Relaxed surfaces of YBiO2Se (Cmcm)

Miller indices refer to the conventional cell with roughly a = 5.4 Å, b = 12.2 Å, c = 5.4 Å. A slab's termination, or an adsorbate's site, needn't be the most stable one. Unless it was free, the lattice is the bulk crystal's, which may come from another functional.

A (010) slab (6 Bi, 12 O, 6 Se and 6 Y atoms), relaxed in r2SCAN:
30
Lattice="5.4541 0 0 0 5.4616 0 0 0 33.3952" pbc="T T F"
Se 1.364 0 7.948
Bi 1.364 2.731 9.429
Y 4.091 0 9.52
O 2.763 1.391 10.66
O 5.418 1.391 10.66
O 2.763 4.07 10.66
O 5.418 4.07 10.66
Y 1.364 0 11.771
Bi 4.091 2.731 11.926
Se 4.091 0 13.671
Se 1.364 2.731 13.684
Bi 1.364 0 15.493
Y 4.091 2.731 15.519
O 0 1.374 16.698
O 2.727 1.374 16.698
O 0 4.087 16.698
O 2.727 4.087 16.698
Bi 4.091 0 17.902
Y 1.364 2.731 17.876
Se 1.364 0 19.724
Se 4.091 2.731 19.712
Bi 1.364 2.731 21.469
Y 4.091 0 21.624
O 0.036 1.391 22.736
O 2.691 1.391 22.736
O 0.036 4.07 22.736
O 2.691 4.07 22.736
Y 1.364 0 23.876
Bi 4.091 2.731 23.967
Se 4.091 0 25.448

A (010) slab (6 Bi, 12 O, 6 Se and 6 Y atoms), relaxed in r2SCAN with the first 12 atoms held:
30
Lattice="5.4541 0 0 0 5.4616 0 0 0 31.6092" pbc="T T F"
Bi 4.091 0 11.879
Se 1.364 0 13.714
Se 4.091 2.731 13.69
Y 4.091 0 15.535
Bi 1.364 2.731 15.525
O 0 1.356 16.722
O 2.727 1.356 16.722
O 0 4.105 16.722
O 2.727 4.105 16.722
Y 1.364 0 17.91
Bi 4.091 2.731 17.919
Se 4.091 0 19.73
Se 4.091 0 7.807
Se 1.364 2.731 7.854
Bi 1.364 0 9.397
Y 4.091 2.731 9.485
O 2.733 1.362 10.711
O 5.448 1.362 10.711
O 2.733 4.099 10.711
O 5.448 4.099 10.711
Y 1.364 2.731 11.809
Se 1.364 2.731 19.893
Bi 1.364 0 21.54
Y 4.091 2.731 21.531
O 2.762 1.357 22.8
O 5.419 1.357 22.8
O 2.762 4.104 22.8
O 5.419 4.104 22.8
Y 1.364 2.731 23.751
Bi 4.091 0 24.117

A (110) slab (6 Bi, 12 O, 6 Se and 6 Y atoms), relaxed in r2SCAN:
30
Lattice="5.4541 0 0 0 6.6286 0 0 0 29.2435" pbc="T T F"
Bi 4.091 2.002 7.874
O 2.777 0.426 8.314
O 5.404 0.426 8.314
Se 1.364 3.75 8.455
Y 4.091 5.469 9.111
Y 1.364 0.929 9.875
Se 4.091 2.631 10.58
O 2.732 5.968 10.829
O 5.449 5.968 10.829
Bi 1.364 4.322 11.499
Bi 4.091 6.5 12.579
O 2.753 4.859 13.336
O 5.428 4.859 13.336
Se 1.364 1.611 13.395
Y 4.091 3.286 14.279
Y 1.364 5.471 14.965
Se 4.091 0.518 15.849
O 0.026 3.898 15.908
O 2.701 3.898 15.908
Bi 1.364 2.257 16.665
Bi 4.091 4.435 17.744
O 0.005 2.789 18.415
O 2.722 2.789 18.415
Se 1.364 6.126 18.664
Y 4.091 1.199 19.368
Y 1.364 3.288 20.133
Se 4.091 5.007 20.789
O 0.05 1.703 20.929
O 2.677 1.703 20.929
Bi 1.364 0.127 21.37

A (131) slab (8 Bi, 16 O, 8 Se and 8 Y atoms), relaxed in r2SCAN:
40
Lattice="7.7186 0 0 -1.9216 8.3662 0 0 0 25.0612" pbc="T T F"
O 6.743 1.814 7.585
O 3.018 2.017 7.604
Bi 1.053 7.898 8.275
Bi 1.156 2.689 8.404
Y 4.953 2.68 8.405
Se -1.005 5.67 8.434
Se 2.979 5.675 8.396
Y 4.871 8.112 8.368
O 1.017 0.635 9.072
O 4.843 0.587 9.084
O 0.979 7.692 10.438
O 4.866 7.769 10.554
Bi 4.88 5.513 10.947
Se 2.771 2.856 11.018
Y 0.966 5.488 11.008
Se 6.701 2.85 11.057
Y 0.999 0.195 11.301
Bi 4.841 0.175 11.325
O -0.92 6.393 11.844
O 2.875 6.398 11.857
O 0.99 4.993 13.204
O 4.785 4.998 13.218
Bi 0.945 2.85 13.737
Y 4.787 2.83 13.761
Se 3.015 0.17 14.043
Se 6.804 0.175 14.005
Bi -1.015 5.879 14.114
Y 2.899 5.904 14.053
O 6.717 3.623 14.507
O 2.885 3.7 14.623
O 0.943 2.438 15.978
O 4.769 2.39 15.989
Se 4.87 5.722 16.627
Y 0.833 0.345 16.656
Bi 4.63 0.337 16.657
Y 6.712 3.279 16.693
Se 0.885 5.716 16.665
Bi 2.812 3.494 16.786
O 2.768 1.009 17.457
O 6.762 1.211 17.476

A (130) slab (8 Bi, 16 O, 8 Se and 8 Y atoms), relaxed in r2SCAN:
40
Lattice="5.4541 0 0 0 10.1783 0 0 0 26.9345" pbc="T T F"
O 2.746 1.064 7.701
O 5.435 1.064 7.701
Se 4.091 6.566 7.654
Y 4.091 9.458 7.788
Bi 4.091 2.652 7.992
Bi 1.364 7.057 9.107
Y 1.364 0.74 9.387
O 0.024 9.142 9.412
O 2.703 9.142 9.412
Se 1.364 4.107 9.473
Se 4.091 1.983 10.716
Y 4.091 5.101 10.898
O 0.003 6.871 10.992
O 2.724 6.871 10.992
Bi 4.091 8.669 11.111
Bi 1.364 2.919 12.478
O 0.009 4.714 12.691
O 2.718 4.714 12.691
Y 1.364 6.555 12.716
Se 1.364 9.821 12.699
Y 4.091 0.614 14.219
O 2.736 2.454 14.243
O 5.445 2.454 14.243
Se 4.091 7.526 14.235
Bi 4.091 4.25 14.457
Bi 1.364 8.677 15.824
O 2.73 0.297 15.943
O 5.452 0.297 15.943
Y 1.364 2.068 16.036
Se 1.364 5.185 16.218
Se 4.091 3.062 17.461
Y 4.091 6.428 17.547
O 2.751 8.205 17.522
O 5.43 8.205 17.522
Bi 4.091 0.111 17.828
Bi 1.364 4.516 18.942
Y 1.364 7.889 19.146
O 0.019 6.105 19.233
O 2.708 6.105 19.233
Se 1.364 0.602 19.281
